Relaxed surfaces of TiNb2O6 (P321)

Miller indices refer to the conventional cell with roughly a = 8.8 Å, c = 4.7 Å. A slab's termination, or an adsorbate's site, needn't be the most stable one. Unless it was free, the lattice is the bulk crystal's, which may come from another functional.

A (10-10) slab (12 Nb, 36 O and 6 Ti atoms, net moment 11.9 μB), relaxed in r2SCAN with the first 18 atoms held:
54
Lattice="4.6524 0 0 0 8.6746 0 0 0 29.069" pbc="T T F"
O 1.22 7.222 12.368
O 1.22 1.519 12.482
O 1.058 4.293 12.455
Nb 2.326 5.681 13.106
Ti 2.287 0 13.282
Nb 0 2.772 13.489
O 3.432 4.271 14.071
O 3.43 7.199 14.07
O 3.43 1.42 14.167
O 1.222 5.758 14.902
O 1.222 2.862 14.999
O 1.22 8.608 14.998
Nb 0 7.11 15.58
Ti 2.365 4.337 15.787
Nb 2.326 1.344 15.963
O 3.432 5.856 16.587
O 3.595 8.63 16.614
O 3.432 2.885 16.701
O 1.929 7.105 7.279
O 1.125 1.306 7.417
O 1.264 4.273 7.507
Ti 2.24 0.032 8.302
Nb 0.263 2.738 8.281
Nb 2.234 5.639 8.408
O 3.421 1.517 8.902
O 3.653 4.382 8.946
O 3.499 7.256 9.187
O 1.232 0.053 9.914
O 1.162 2.923 9.947
O 1.122 5.807 9.916
Ti 4.594 4.331 10.747
Nb 2.411 1.547 10.812
Nb 4.615 7.385 10.762
O 3.483 0.039 11.641
O 3.627 2.915 11.641
O 3.552 5.834 11.593
O 1.17 4.376 17.428
O 1.026 7.253 17.428
O 1.101 1.497 17.476
Nb 0.037 3.047 18.307
Nb 2.241 5.885 18.257
Ti 0.059 8.669 18.322
O 3.491 7.26 19.122
O 3.53 1.469 19.153
O 3.421 4.39 19.155
O 1.153 2.919 19.882
O 1 0.045 20.123
O 1.232 5.854 20.167
Nb 2.418 1.302 20.661
Ti 2.412 4.369 20.767
Nb 4.389 7.075 20.788
O 3.389 8.61 21.562
O 3.528 5.644 21.652
O 2.723 2.767 21.79

A (11-21) slab (24 Nb, 72 O and 12 Ti atoms, net moment 14 μB), relaxed in r2SCAN with the first 43 atoms held:
108
Lattice="9.8435 0 0 -1.6234 9.7087 0 0 0 27.375" pbc="T T F"
O 6.391 1.017 11.497
O 8.504 7.585 11.481
Nb 2.114 2.497 11.631
O 2.599 4.426 11.576
Nb 7.866 5.688 11.854
Nb 4.313 8.697 11.854
O 1.525 0.513 12.044
O 3.598 6.845 12.005
O 7.459 3.713 12.132
Nb 7.976 9.42 12.134
Nb 5.777 2.628 12.396
Nb 1.64 6.131 12.396
O 3.879 1.945 12.481
O -0.051 5.183 12.551
O 6.136 8.485 12.624
Ti 9.301 3.235 12.811
Ti 3.317 0.042 12.864
O 4.937 4.474 13.019
O 8.855 1.292 13.146
O 1.104 7.836 13.164
O 1.298 2.821 13.55
O 3.478 9.204 13.64
O 7.357 6.094 13.735
O 2.432 5.509 14.145
O 8.357 8.632 14.067
O 6.276 2.169 14.219
Ti 6.597 7.791 14.424
O 2.483 0.473 14.654
O 8.59 3.614 14.67
O 4.797 7.023 14.748
Nb 4.313 5.094 14.804
Nb 8.135 1.585 15.027
Nb 0.222 8.285 15.027
O 3.724 3.111 15.217
O 5.797 9.442 15.178
Nb 1.955 2.309 15.307
O -0.186 6.31 15.304
Nb 7.976 5.225 15.568
Nb 3.838 8.728 15.568
O 6.078 4.542 15.653
O 2.148 7.78 15.724
O 0.115 1.374 15.797
Ti 1.657 5.832 15.984
O 2.844 0.897 7.501
O 4.009 3.427 7.776
O 0.413 2.033 7.937
O 6.155 5.337 7.876
O 7.941 0.314 7.958
O 0.154 6.653 7.996
Ti 2.405 2.538 8.11
O 2.369 8.058 8.307
O 1.322 4.252 8.531
Nb 9.626 0.299 8.66
Nb 5.61 3.735 8.719
Nb 1.81 6.139 8.82
O 7.441 7.761 8.847
O 5.172 1.033 8.915
O 7.382 2.838 8.966
Nb 1.891 9.638 9.073
Nb -0.516 3.32 9.205
O 3.679 5.985 9.197
Nb 5.597 6.676 9.193
O -0.122 9.056 9.285
Ti 6.841 0.671 9.525
Ti -0.842 7.149 9.466
O 2.628 1.911 9.81
O 4.931 8.484 9.874
O 8.607 5.248 9.972
O 8.852 0.31 10.471
O 1.106 6.609 10.456
O 5.121 3.447 10.592
O 0.176 2.938 10.899
O 6.229 6.143 10.981
O 2.413 9.294 11.006
Ti 4.435 5.237 11.054
Ti 5.438 2.605 16.249
O 4.902 0.686 16.31
O 7.078 7.09 16.283
O 1.259 3.966 16.416
O 7.331 2.221 16.734
O 3.556 5.548 16.732
O -0.362 8.724 16.894
O 2.353 1.569 17.306
O 8.503 4.715 17.403
O 4.611 8.158 17.388
Ti 0.574 0.796 17.789
O 0.96 6.191 17.876
O 8.555 0.091 18.04
Nb 4.201 1.333 18.059
O 4.606 3.303 18.061
Nb 6.613 7.745 18.159
Nb 0.713 4.179 18.437
O -0.086 2.414 18.451
Nb 4.076 5.115 18.462
Nb 0.318 7.982 18.515
Nb 7.275 1.627 18.577
O 2.085 8.885 18.62
O 5.956 5.696 18.684
O 8.317 7.032 18.931
Ti 7.792 5.09 19.033
O 2.422 4.129 19.139
Ti 3.885 8.315 19.086
O 5.7 0.698 19.314
O -0.431 9.579 19.271
O 7.24 3.223 19.451
O 3.438 6.587 19.529
O 5.631 8.193 19.731
O -0.369 4.782 19.835

A (02-21) slab (24 Nb, 72 O and 12 Ti atoms, net moment 17.6 μB), relaxed in r2SCAN with the first 44 atoms held:
108
Lattice="8.6746 0 0 -4.3373 11.959 0 0 0 26.4105" pbc="T T F"
Nb 7.11 1.917 11.075
O -0.044 9.116 11.248
O -2.819 9.26 11.329
O 1.42 0.078 11.407
O 2.885 9.188 11.418
Ti 4.337 10.593 11.377
O 4.271 0.02 11.482
O 7.199 0.018 11.482
Nb 1.344 10.512 11.538
Ti 0 7.24 11.888
Nb 3.13 7.24 11.888
Nb 1.344 3.967 12.238
O -0.066 2.501 12.295
O 2.862 2.503 12.295
O 5.758 2.442 12.37
Ti 4.337 3.887 12.4
O 5.856 5.22 12.448
O 2.885 5.292 12.358
O -0.044 5.363 12.529
Nb 2.772 0.603 12.702
O -1.43 7.512 13.235
O 1.474 7.56 13.175
O 4.393 7.668 13.304
Nb -2.688 9.05 13.35
O 4.393 10.431 13.396
O 1.474 10.539 13.524
O -1.43 10.588 13.464
Nb -1.565 5.537 13.997
O 4.293 0.777 14.171
O 7.222 0.848 14.341
O 1.519 0.92 14.252
Ti 0 2.253 14.3
O 1.42 3.698 14.329
O 4.271 3.64 14.405
O 7.199 3.637 14.404
Nb 5.681 2.173 14.461
Ti 0 10.86 14.811
Nb 3.13 10.86 14.811
O -0.066 6.121 15.217
O 2.862 6.123 15.218
Nb 1.344 7.587 15.161
O 5.758 6.062 15.293
Ti 4.337 7.507 15.322
O 2.885 8.912 15.281
O 2.956 10.839 6.818
O 7.351 2.814 7.36
O 4.878 0.497 7.451
O 4.333 3.397 7.553
Nb 5.633 2.122 7.767
O 1.488 3.152 7.786
O 2.768 8.121 8.113
O 0.053 5.398 8.318
Nb 2.9 10.069 8.339
O 2.855 5.632 8.383
Ti -0.078 3.491 8.569
O 5.685 5.679 8.554
Ti 4.362 6.95 8.601
O -0.071 8.252 8.582
O -3.056 8.427 8.589
Nb 1.163 6.818 8.693
Nb 2.953 3.684 8.968
O -1.492 10.818 9.24
O 2.99 1.601 9.337
O 4.337 10.834 9.34
Ti 4.331 0.113 9.396
Nb 1.367 0.448 9.436
O 1.458 10.729 9.42
O 5.725 1.646 9.597
O -0.117 1.741 9.594
Nb -1.623 8.901 9.676
O 7.237 3.855 10.178
O 1.48 3.922 10.279
O 4.393 4.104 10.425
Nb 6.079 5.345 10.375
O 4.402 6.827 10.453
O -1.436 6.921 10.526
O 1.473 6.882 10.54
O -2.811 8.813 15.41
O -0.002 9.01 15.497
Nb 2.767 4.24 15.706
O -1.443 11.18 16.18
O 1.459 11.264 16.18
Nb 1.736 0.856 16.346
O 0.119 2.02 16.26
O 4.36 11.24 16.297
O 5.922 2.267 16.375
O 2.98 2.244 16.489
O 1.399 4.537 16.997
Nb -1.583 9.156 17.029
Ti 0.055 5.793 17.057
O 4.248 4.351 17.159
Nb 5.696 5.732 17.253
O 4.327 7.12 17.422
O 1.286 7.185 17.361
O -1.47 7.265 17.435
Nb 2.816 8.305 17.359
O -1.332 4.561 17.559
Nb 7.159 2.428 17.888
Ti 4.666 2.486 17.883
Nb 1.187 11.285 18.032
O -3.025 9.668 18.112
O -0.025 9.848 18.123
Ti 4.424 11.142 18.134
O 1.357 0.526 18.178
O 2.777 10.004 18.42
O 7.261 0.562 18.491
O 4.403 0.723 18.544
O 5.874 3.137 19.156

A (21-31) slab (30 Nb, 90 O and 15 Ti atoms, net moment 19.9 μB), relaxed in r2SCAN with the first 53 atoms held:
135
Lattice="9.8435 0 0 0.5755 12.7082 0 0 0 27.0059" pbc="T T F"
O 2.432 7.641 11.333
O 8.855 3.308 11.418
O 1.298 4.89 11.427
O 5.797 11.707 11.35
O 7.759 0.742 11.54
Ti 3.317 2.027 11.457
O 4.797 9.258 11.539
Nb 10.065 10.549 11.493
Nb 3.838 11.114 11.907
Nb 4.313 7.403 12.074
O 2.728 0.248 12.226
O 6.276 4.425 12.237
O 5.101 1.691 12.345
O 8.59 5.937 12.314
O 9.658 8.706 12.255
O 2.148 10.234 12.294
Nb 7.976 7.722 12.782
O 0.137 1.244 12.9
O 7.136 9.664 12.924
O 3.724 5.586 12.969
O 6.078 7.081 13.034
Ti 1.657 8.413 13.032
O 2.483 2.891 13.082
Nb 8.135 4.061 13.166
O 9.556 11.412 13.213
Nb 1.955 4.832 13.256
Ti 8.22 0.519 13.456
O 7.421 2.306 13.774
O 1.211 6.615 13.841
O 4.631 10.948 13.756
Nb 1.845 1.148 13.917
Ti 5.516 5.334 13.88
O 3.497 8.197 13.851
O 9.958 4.049 13.964
O 6.996 12.565 13.962
Nb 5.462 1.713 14.331
Nb 6.512 10.71 14.498
O 4.927 3.555 14.649
O 3.771 0.833 14.718
O 8.475 7.732 14.661
O 0.945 9.244 14.737
O 2.013 12.013 14.679
O 7.3 4.998 14.768
Nb 10.175 11.029 15.205
O 8.759 0.263 15.347
O 2.336 4.551 15.324
O 5.923 8.893 15.393
O 4.682 6.198 15.506
O 8.277 10.388 15.458
Ti 3.856 11.72 15.456
O 1.336 2.011 15.637
Nb 0.491 7.368 15.59
Nb 4.154 8.139 15.68
O 5.355 1.654 7.368
O 2.494 10.432 7.554
O 4.718 11.911 7.553
O 9.655 11.496 7.809
Nb 3.687 1.031 8.036
O 2.839 2.889 8.034
O 1.789 0.357 8.077
O 6.206 7.19 8.071
O 8.447 8.763 8.15
Ti 6.933 1.506 8.443
O 5.09 4.828 8.54
Nb 4.181 10.286 8.468
Nb 8.145 10.637 8.545
Ti 1.503 11.583 8.601
Ti 4.53 6.59 8.719
O 3.608 8.331 8.728
O 2.601 5.931 8.909
O 6.083 9.985 9.034
O 7.293 12.439 9.012
O 8.791 1.691 9.073
O 0.401 4.244 9.061
Nb 7.741 7.277 9.149
Nb 2.203 4.037 9.343
Nb 1.641 7.799 9.548
O 9.731 6.852 9.629
O 4.086 1.046 9.849
O 7.566 5.352 9.76
O 1.054 9.619 9.803
O 6.382 2.664 9.879
O 3.386 11.113 9.903
Nb 5.726 4.392 10.286
O 1.581 2.261 10.479
O 4.966 6.399 10.497
O 8.337 10.553 10.501
O 0.79 12.265 10.46
O 3.828 3.732 10.63
Ti 9.375 5.024 10.579
Nb 6.034 0.743 10.707
Nb 9.634 1.524 10.692
O 7.294 8.076 10.769
Ti 6.515 9.983 11.003
Ti 0.572 3.815 16.017
O 6.236 1.472 16.206
O 5.743 11.608 16.241
O 8.608 2.997 16.285
O 2.298 7.485 16.314
O 9.715 5.701 16.388
O 3.491 10.009 16.366
Nb 3.981 4.542 16.476
Ti 7.68 8.607 16.461
Nb 7.783 4.829 16.865
Nb 8.214 1.231 17.046
O 7.196 6.731 17.046
O 9.574 8.436 17.086
O 0.905 10.945 17.124
O 3.176 12.537 17.173
O 3.653 2.672 17.303
O 5.795 4.139 17.257
Nb 1.91 1.645 17.447
Ti 5.56 2.211 17.756
O 4.597 7.796 17.796
O 3.166 5.407 17.935
O 0.057 0.881 18.025
O 1.066 3.363 18.008
O 6.784 9.771 18.045
Nb 6.233 11.647 18.038
O 8.138 12.17 18.102
Ti 2.719 7.249 18.193
Nb 2.923 10.688 18.28
Nb 9.886 4.978 18.396
O 7.244 2.106 18.45
Nb 6.468 7.879 18.466
O 5.037 0.638 18.64
Ti 10.001 11.724 18.59
O 2.277 8.997 18.83
O 8.117 4.626 18.864
O 0.753 6.792 18.975
Nb 9.361 8.382 19.022
O 4.638 10.862 18.969
O 1.863 11.692 19.436
O 9.447 10.143 19.543
O 7.818 7.684 19.884

A (12-31) slab (30 Nb, 90 O and 15 Ti atoms, net moment 21.7 μB), relaxed in r2SCAN with the first 50 atoms held:
135
Lattice="9.8435 0 0 -0.5755 12.7082 0 0 0 27.8433" pbc="T T F"
Nb 3.332 10.71 11.669
O 4.167 12.52 12.08
O 2.423 1.36 12.236
O 8.729 5.552 12.237
O 7.588 8.187 12.165
O 1.224 4.109 12.267
O 5.191 9.934 12.295
Nb -0.331 11.029 12.377
Ti 5.951 11.775 12.668
Nb 9.353 7.368 12.761
Nb 5.69 8.139 12.851
O 7.361 0.877 13.002
O 3.873 5.124 12.971
O 0.325 9.301 12.983
Ti 9.268 3.826 13.051
O 4.917 2.571 13.163
O 1.39 6.733 13.211
O 7.743 10.981 13.182
Ti 2.166 8.586 13.435
Nb 5.8 4.455 13.512
O 2.877 10.462 13.714
O 9.729 2.066 13.84
O 6.309 6.355 13.817
O 7.508 3.514 13.91
Nb 2.183 5.019 13.926
O 4.008 7.933 13.949
O 0.413 12.123 13.901
Nb 1.708 1.309 14.093
O 2.544 3.119 14.503
O 5.389 11.494 14.588
O 3.567 0.533 14.719
O 0.224 4.667 14.66
O 8.868 7.416 14.691
O 6.53 8.859 14.661
Nb 7.889 1.627 14.8
Ti 4.328 2.373 15.091
Nb 7.154 10.675 15.185
Nb 3.491 11.446 15.275
O 5.162 4.184 15.426
O 1.675 8.431 15.394
O 7.97 12.608 15.406
Ti 7.069 7.133 15.475
O 6.119 1.58 15.606
O 2.718 5.878 15.587
O 9.035 10.04 15.635
Nb 3.601 7.762 15.936
Ti -0.033 11.893 15.859
O 1.254 1.061 16.138
O 4.11 9.661 16.241
O 7.53 5.373 16.264
O 2.955 11.5 7.206
O 4.829 1.802 7.779
O 5.139 9.479 7.978
O 3.265 7.828 8.129
Ti 3.303 9.834 8.178
O 7.818 11.029 8.155
O 5.575 12.485 8.224
Nb 4.273 0.069 8.334
O 8.886 8.639 8.484
Ti 6.478 2.034 8.71
Nb -0.247 10.453 8.829
O 7.05 3.776 8.938
O 1.509 9.494 8.851
O 0.527 12.193 8.939
O 4.914 5.828 9.131
Nb 6.262 10.843 9.121
O 8.135 1.295 9.168
Nb 4.967 7.729 9.25
O 3.949 11.066 9.649
O -0.096 4.715 9.786
O 7.528 6.501 9.775
O 3.4 0.751 9.896
O 1.23 2.278 9.863
Nb 2.264 7.84 9.87
O 6.478 9.052 9.932
Ti 8.269 8.158 10.103
O 2.449 5.819 10.215
Nb 7.854 4.742 10.334
Ti 1.529 0.54 10.422
Nb 1.546 4.058 10.414
O 5.99 1.739 10.488
O 9.016 10.197 10.561
O 3.612 3.499 10.704
Ti 4.379 5.313 10.802
O 6.587 11.852 10.753
O 0.105 7.638 10.855
Nb 8.028 1.12 11.032
O 5.007 7.215 11.305
O 9.706 0.176 11.416
O 8.494 2.996 11.417
O 1.527 11.44 11.43
O 6.13 4.656 11.506
O 2.629 8.75 11.533
Nb 4.245 1.73 11.564
O 5.301 6.862 16.35
Nb -0.03 8.381 16.292
O 8.678 2.628 16.354
O 1.76 11.284 16.466
Nb 9.303 4.581 16.603
O 6.676 10.825 17.015
O 3.738 2.119 17.093
O 0.339 6.488 17.106
O 7.774 8.08 17.138
O 4.324 12.133 17.096
O 1.395 3.828 17.174
Nb 5.775 4.942 17.37
Nb 5.506 1.253 17.493
Ti 2.366 5.549 17.528
Nb 1.786 1.995 17.646
O 9.303 11.746 17.844
O 6.348 3.184 17.95
O 2.89 7.433 17.863
O 4.004 4.864 17.965
O 0.487 9.153 18.096
Ti 4.915 10.455 18.075
Ti 8.336 2.383 18.186
O 7.371 0.735 18.315
Nb 1.304 11.451 18.474
O 0.182 1.858 18.696
O 8.745 4.172 18.678
O 6.461 6.189 18.675
O 2.482 0.47 18.766
Nb 6.977 8.111 18.848
Nb 7.286 11.368 18.782
O 2.991 10.36 18.907
Nb -0.213 5.855 18.96
O 5.077 8.633 19.088
O 1.516 5.509 19.366
Nb 3.07 8.503 19.429
O 5.587 11.469 19.577
O 7.925 9.747 19.729
O 8.713 7.393 19.774
Ti 0.017 9.119 19.861
O 0.572 10.853 20.139
O 1.563 8.267 20.551
